Relaxed structures from a DFT study of these cases:
- Pd on Co's site in CoSi (P213)
- Pd on Si's site in CoSi (P213)

They can include metastable forms and reference structures, such as a clean host or a free molecule. Learned potentials proposed many of the starting structures, and made any amorphous part.

A periodic cell (Co107PdSi108), relaxed in r2SCAN:
216
Lattice="13.1487 0 0 0 13.1487 0 0 0 13.1487" pbc="T T T"
Pd 0.649 0.649 0.649
Co 5.039 0.638 0.634
Co 9.389 0.641 0.634
Co 0.634 5.039 0.638
Co 5.027 5.027 0.639
Co 9.404 5.023 0.638
Co 0.634 9.389 0.641
Co 5.024 9.404 0.638
Co 9.4 9.401 0.638
Si 5.898 2.885 0.684
Si 10.271 2.884 0.679
Si 1.558 2.972 0.688
Si 1.508 7.259 0.687
Si 5.892 7.261 0.685
Si 10.27 7.258 0.684
Si 1.528 11.548 0.712
Si 5.892 11.639 0.684
Si 10.262 11.639 0.68
Si 7.259 0.687 1.508
Si 11.548 0.712 1.528
Si 2.887 5.085 1.516
Si 7.262 5.071 1.506
Si 11.639 5.072 1.507
Si 2.887 9.437 1.51
Si 7.259 9.45 1.506
Si 11.635 9.443 1.507
Co 12.494 11.579 1.546
Si 2.972 0.688 1.558
Co 3.761 2.849 1.557
Co 8.128 2.833 1.552
Co 12.516 2.845 1.568
Co 3.749 7.217 1.554
Co 8.127 7.213 1.553
Co 12.507 7.213 1.555
Co 3.751 11.59 1.557
Co 8.124 11.594 1.552
Co 5.94 3.749 2.833
Co 10.317 3.745 2.83
Co 1.557 3.761 2.849
Co 1.552 8.128 2.833
Co 5.937 8.127 2.831
Co 10.316 8.125 2.831
Co 1.568 12.516 2.845
Co 5.937 12.511 2.831
Co 10.308 12.5 2.838
Si 5.085 1.516 2.887
Si 9.437 1.51 2.887
Si 0.684 5.898 2.885
Si 5.073 5.893 2.88
Si 9.45 5.89 2.878
Si 0.679 10.271 2.884
Si 5.072 10.27 2.879
Si 9.447 10.267 2.876
Si 0.688 1.558 2.972
Co 7.217 1.554 3.749
Si 3.705 3.705 3.705
Si 8.081 3.701 3.699
Si 12.455 3.712 3.707
Co 2.833 5.94 3.749
Co 7.214 5.937 3.746
Co 11.593 5.938 3.746
Si 3.699 8.081 3.701
Si 8.08 8.08 3.698
Si 12.461 8.081 3.699
Co 2.83 10.317 3.745
Co 7.212 10.317 3.745
Co 11.592 10.317 3.746
Si 3.707 12.455 3.712
Si 8.078 12.46 3.7
Si 12.466 12.463 3.691
Co 2.849 1.557 3.761
Co 11.59 1.557 3.751
Co 0.638 0.634 5.039
Co 5.027 0.639 5.027
Co 9.404 0.638 5.024
Co 0.639 5.027 5.027
Co 5.025 5.025 5.025
Co 9.405 5.022 5.022
Co 0.638 9.404 5.023
Co 5.022 9.405 5.022
Co 9.403 9.403 5.021
Si 1.516 2.887 5.085
Si 5.893 2.88 5.073
Si 10.27 2.879 5.072
Si 1.506 7.262 5.071
Si 5.89 7.261 5.07
Si 10.27 7.26 5.069
Si 1.507 11.639 5.072
Si 5.892 11.641 5.071
Si 10.271 11.64 5.07
Si 2.885 0.684 5.898
Si 7.261 0.685 5.892
Si 11.639 0.684 5.892
Co 3.749 2.833 5.94
Co 8.127 2.831 5.937
Co 12.511 2.831 5.937
Si 2.88 5.073 5.893
Si 7.261 5.07 5.89
Si 11.641 5.071 5.892
Co 3.746 7.214 5.937
Co 8.127 7.213 5.936
Co 12.509 7.213 5.936
Si 2.878 9.45 5.89
Si 7.26 9.45 5.889
Si 11.641 9.45 5.888
Co 3.746 11.593 5.938
Co 8.126 11.594 5.936
Co 12.509 11.594 5.934
Co 1.554 3.749 7.217
Co 5.937 3.746 7.214
Co 10.317 3.745 7.212
Co 1.553 8.127 7.213
Co 5.936 8.127 7.213
Co 10.317 8.126 7.212
Co 1.555 12.507 7.213
Co 5.936 12.509 7.213
Co 10.315 12.508 7.211
Si 0.687 1.508 7.259
Si 5.071 1.506 7.262
Si 9.45 1.506 7.259
Si 0.685 5.892 7.261
Si 5.07 5.89 7.261
Si 9.45 5.889 7.26
Si 0.684 10.27 7.258
Si 5.069 10.27 7.26
Si 9.448 10.269 7.257
Co 2.833 1.552 8.128
Co 7.213 1.553 8.127
Co 11.594 1.552 8.124
Si 3.701 3.699 8.081
Si 8.08 3.698 8.08
Si 12.46 3.7 8.078
Co 2.831 5.937 8.127
Co 7.213 5.936 8.127
Co 11.594 5.936 8.126
Si 3.698 8.08 8.08
Si 8.079 8.079 8.079
Si 12.462 8.079 8.078
Co 2.831 10.316 8.125
Co 7.212 10.317 8.126
Co 11.593 10.315 8.123
Si 3.699 12.461 8.081
Si 8.078 12.462 8.079
Si 12.459 12.46 8.073
Co 0.641 0.634 9.389
Co 5.023 0.638 9.404
Co 9.401 0.638 9.4
Si 1.51 2.887 9.437
Si 5.89 2.878 9.45
Si 10.267 2.876 9.447
Co 0.638 5.024 9.404
Co 5.022 5.022 9.405
Co 9.403 5.021 9.403
Si 1.506 7.259 9.45
Si 5.889 7.26 9.45
Si 10.269 7.257 9.448
Co 0.638 9.4 9.401
Co 5.021 9.403 9.403
Co 9.401 9.401 9.401
Si 1.507 11.635 9.443
Si 5.888 11.641 9.45
Si 10.264 11.638 9.441
Si 2.884 0.679 10.271
Si 7.258 0.684 10.27
Si 11.639 0.68 10.262
Co 3.745 2.83 10.317
Co 8.125 2.831 10.316
Co 12.5 2.838 10.308
Si 2.879 5.072 10.27
Si 7.26 5.069 10.27
Si 11.64 5.07 10.271
Co 3.745 7.212 10.317
Co 8.126 7.212 10.317
Co 12.508 7.211 10.315
Si 2.876 9.447 10.267
Si 7.257 9.448 10.269
Si 11.638 9.441 10.264
Co 3.746 11.592 10.317
Co 8.123 11.593 10.315
Co 12.505 11.582 10.298
Si 0.712 1.528 11.548
Si 5.072 1.507 11.639
Si 9.443 1.507 11.635
Co 5.938 3.746 11.593
Co 10.317 3.746 11.592
Co 1.557 3.751 11.59
Si 0.684 5.892 11.639
Si 5.071 5.892 11.641
Si 9.45 5.888 11.641
Co 1.552 8.124 11.594
Co 5.936 8.126 11.594
Co 10.315 8.123 11.593
Si 0.68 10.262 11.639
Si 5.07 10.271 11.64
Si 9.441 10.264 11.638
Co 1.546 12.494 11.579
Co 5.934 12.509 11.594
Co 10.298 12.505 11.582
Si 12.415 12.415 12.415
Co 11.579 1.546 12.494
Co 2.845 1.568 12.516
Co 7.213 1.555 12.507
Si 3.712 3.707 12.455
Si 8.081 3.699 12.461
Si 12.463 3.691 12.466
Co 2.831 5.937 12.511
Co 7.213 5.936 12.509
Co 11.594 5.934 12.509
Si 3.7 8.078 12.46
Si 8.079 8.078 12.462
Si 12.46 8.073 12.459
Co 2.838 10.308 12.5
Co 7.211 10.315 12.508
Co 11.582 10.298 12.505
Si 3.691 12.466 12.463
Si 8.073 12.459 12.46

A periodic cell (Co108PdSi107, net moment 3.1 μB), relaxed in r2SCAN:
216
Lattice="13.1487 0 0 0 13.1487 0 0 0 13.1487" pbc="T T T"
Co 0.618 0.618 0.618
Co 5.016 0.623 0.615
Co 9.39 0.639 0.633
Co 0.615 5.016 0.623
Co 5.024 5.016 0.642
Co 9.405 5.021 0.633
Co 0.633 9.39 0.639
Co 5.018 9.393 0.642
Co 9.402 9.406 0.639
Si 1.487 2.864 0.658
Si 5.887 2.866 0.67
Si 10.269 2.878 0.676
Si 1.504 7.238 0.689
Si 5.887 7.25 0.699
Si 10.273 7.263 0.684
Si 1.496 11.629 0.675
Si 5.886 11.643 0.692
Si 10.264 11.641 0.684
Co 3.721 2.764 1.38
Si 2.864 0.658 1.487
Si 7.238 0.689 1.504
Si 11.629 0.675 1.496
Co 12.48 2.812 1.52
Si 7.28 5.102 1.493
Si 11.637 5.068 1.501
Si 2.88 9.45 1.505
Si 7.257 9.455 1.51
Si 11.639 9.451 1.506
Co 3.743 11.581 1.548
Co 12.501 11.589 1.547
Co 8.138 2.808 1.558
Si 2.891 4.996 1.572
Co 3.747 7.188 1.58
Co 8.135 7.227 1.555
Co 12.503 7.216 1.553
Co 8.12 11.6 1.557
Co 1.38 3.721 2.764
Co 6.074 3.757 2.769
Co 10.317 3.751 2.828
Co 1.558 8.138 2.808
Co 5.939 8.132 2.829
Co 10.317 8.135 2.829
Co 1.52 12.48 2.812
Co 5.921 12.536 2.835
Co 10.308 12.511 2.827
Si 0.658 1.487 2.864
Si 9.45 1.505 2.88
Si 4.996 1.572 2.891
Si 5.047 5.829 2.929
Si 0.67 5.887 2.866
Si 9.454 5.895 2.88
Si 0.676 10.269 2.878
Si 5.073 10.277 2.878
Si 9.445 10.276 2.878
Co 2.764 1.38 3.721
Co 11.581 1.548 3.743
Co 7.188 1.58 3.747
Pd 3.698 3.698 3.698
Si 8.111 3.702 3.715
Si 12.443 3.694 3.695
Co 11.59 5.944 3.746
Co 7.234 5.955 3.747
Si 3.715 8.111 3.702
Si 8.081 8.091 3.701
Si 12.458 8.083 3.698
Co 7.211 10.328 3.747
Co 11.587 10.319 3.746
Si 3.695 12.443 3.694
Si 8.066 12.474 3.697
Si 12.448 12.458 3.693
Co 2.769 6.074 3.757
Co 2.828 10.317 3.751
Co 0.623 0.615 5.016
Co 5.016 0.642 5.024
Co 9.393 0.642 5.018
Si 1.572 2.891 4.996
Si 5.829 2.929 5.047
Co 0.642 5.024 5.016
Co 9.416 5.029 5.033
Co 0.633 9.405 5.021
Co 5.033 9.416 5.029
Co 9.405 9.411 5.023
Si 10.277 2.878 5.073
Co 5.136 5.136 5.136
Si 1.493 7.28 5.102
Si 5.911 7.283 5.087
Si 10.277 7.269 5.071
Si 1.501 11.637 5.068
Si 10.266 11.648 5.068
Si 5.888 11.653 5.07
Si 2.929 5.047 5.829
Si 2.866 0.67 5.887
Si 7.25 0.699 5.887
Si 11.643 0.692 5.886
Co 8.132 2.829 5.939
Co 12.536 2.835 5.921
Si 7.283 5.087 5.911
Si 11.653 5.07 5.888
Co 8.149 7.23 5.947
Co 12.507 7.217 5.943
Si 2.88 9.454 5.895
Si 7.266 9.462 5.895
Si 11.64 9.455 5.891
Co 3.746 11.59 5.944
Co 8.128 11.603 5.938
Co 12.505 11.594 5.938
Co 3.747 7.234 5.955
Co 3.757 2.769 6.074
Si 0.689 1.504 7.238
Co 1.58 3.747 7.188
Co 5.955 3.747 7.234
Co 10.328 3.747 7.211
Co 1.555 8.135 7.227
Co 5.947 8.149 7.23
Co 10.325 8.135 7.219
Co 1.553 12.503 7.216
Co 5.943 12.507 7.217
Co 10.32 12.516 7.21
Si 5.102 1.493 7.28
Si 9.455 1.51 7.257
Si 0.699 5.887 7.25
Si 5.087 5.911 7.283
Si 9.462 5.895 7.266
Si 0.684 10.273 7.263
Si 5.071 10.277 7.269
Si 9.453 10.278 7.262
Co 2.808 1.558 8.138
Co 7.227 1.555 8.135
Co 11.6 1.557 8.12
Si 3.702 3.715 8.111
Si 8.091 3.701 8.081
Si 12.474 3.697 8.066
Co 2.829 5.939 8.132
Co 7.23 5.947 8.149
Co 11.603 5.938 8.128
Si 3.701 8.081 8.091
Si 8.088 8.088 8.088
Si 12.466 8.08 8.085
Co 2.829 10.317 8.135
Co 7.219 10.325 8.135
Co 11.596 10.321 8.13
Si 3.698 12.458 8.083
Si 8.085 12.466 8.08
Si 12.461 12.464 8.076
Co 0.639 0.633 9.39
Co 5.021 0.633 9.405
Co 9.406 0.639 9.402
Si 10.276 2.878 9.445
Co 0.642 5.018 9.393
Co 5.029 5.033 9.416
Co 9.411 5.023 9.405
Co 0.639 9.402 9.406
Co 5.023 9.405 9.411
Co 9.408 9.408 9.408
Si 1.505 2.88 9.45
Si 5.895 2.88 9.454
Si 1.51 7.257 9.455
Si 5.895 7.266 9.462
Si 10.278 7.262 9.453
Si 1.506 11.639 9.451
Si 5.891 11.64 9.455
Si 10.272 11.644 9.451
Si 2.878 0.676 10.269
Si 7.263 0.684 10.273
Si 11.641 0.684 10.264
Co 3.751 2.828 10.317
Co 8.135 2.829 10.317
Co 12.511 2.827 10.308
Si 2.878 5.073 10.277
Si 7.269 5.071 10.277
Si 11.648 5.068 10.266
Co 3.747 7.211 10.328
Co 8.135 7.219 10.325
Co 12.516 7.21 10.32
Si 2.878 9.445 10.276
Si 7.262 9.453 10.278
Si 11.644 9.451 10.272
Co 3.746 11.587 10.319
Co 8.13 11.596 10.321
Co 12.51 11.594 10.314
Si 0.675 1.496 11.629
Si 5.068 1.501 11.637
Si 9.451 1.506 11.639
Co 1.548 3.743 11.581
Co 5.944 3.746 11.59
Co 10.319 3.746 11.587
Si 0.692 5.886 11.643
Si 9.455 5.891 11.64
Co 1.557 8.12 11.6
Co 5.938 8.128 11.603
Co 10.321 8.13 11.596
Si 0.684 10.264 11.641
Si 5.068 10.266 11.648
Si 9.451 10.272 11.644
Co 1.547 12.501 11.589
Co 5.938 12.505 11.594
Co 10.314 12.51 11.594
Si 5.07 5.888 11.653
Si 3.694 3.695 12.443
Si 12.458 3.693 12.448
Co 2.812 1.52 12.48
Co 11.589 1.547 12.501
Co 7.216 1.553 12.503
Si 8.083 3.698 12.458
Co 2.835 5.921 12.536
Co 7.217 5.943 12.507
Co 11.594 5.938 12.505
Si 3.697 8.066 12.474
Si 8.08 8.085 12.466
Si 12.464 8.076 12.461
Co 2.827 10.308 12.511
Co 7.21 10.32 12.516
Co 11.594 10.314 12.51
Si 3.693 12.448 12.458
Si 8.076 12.461 12.464
Si 12.454 12.454 12.454
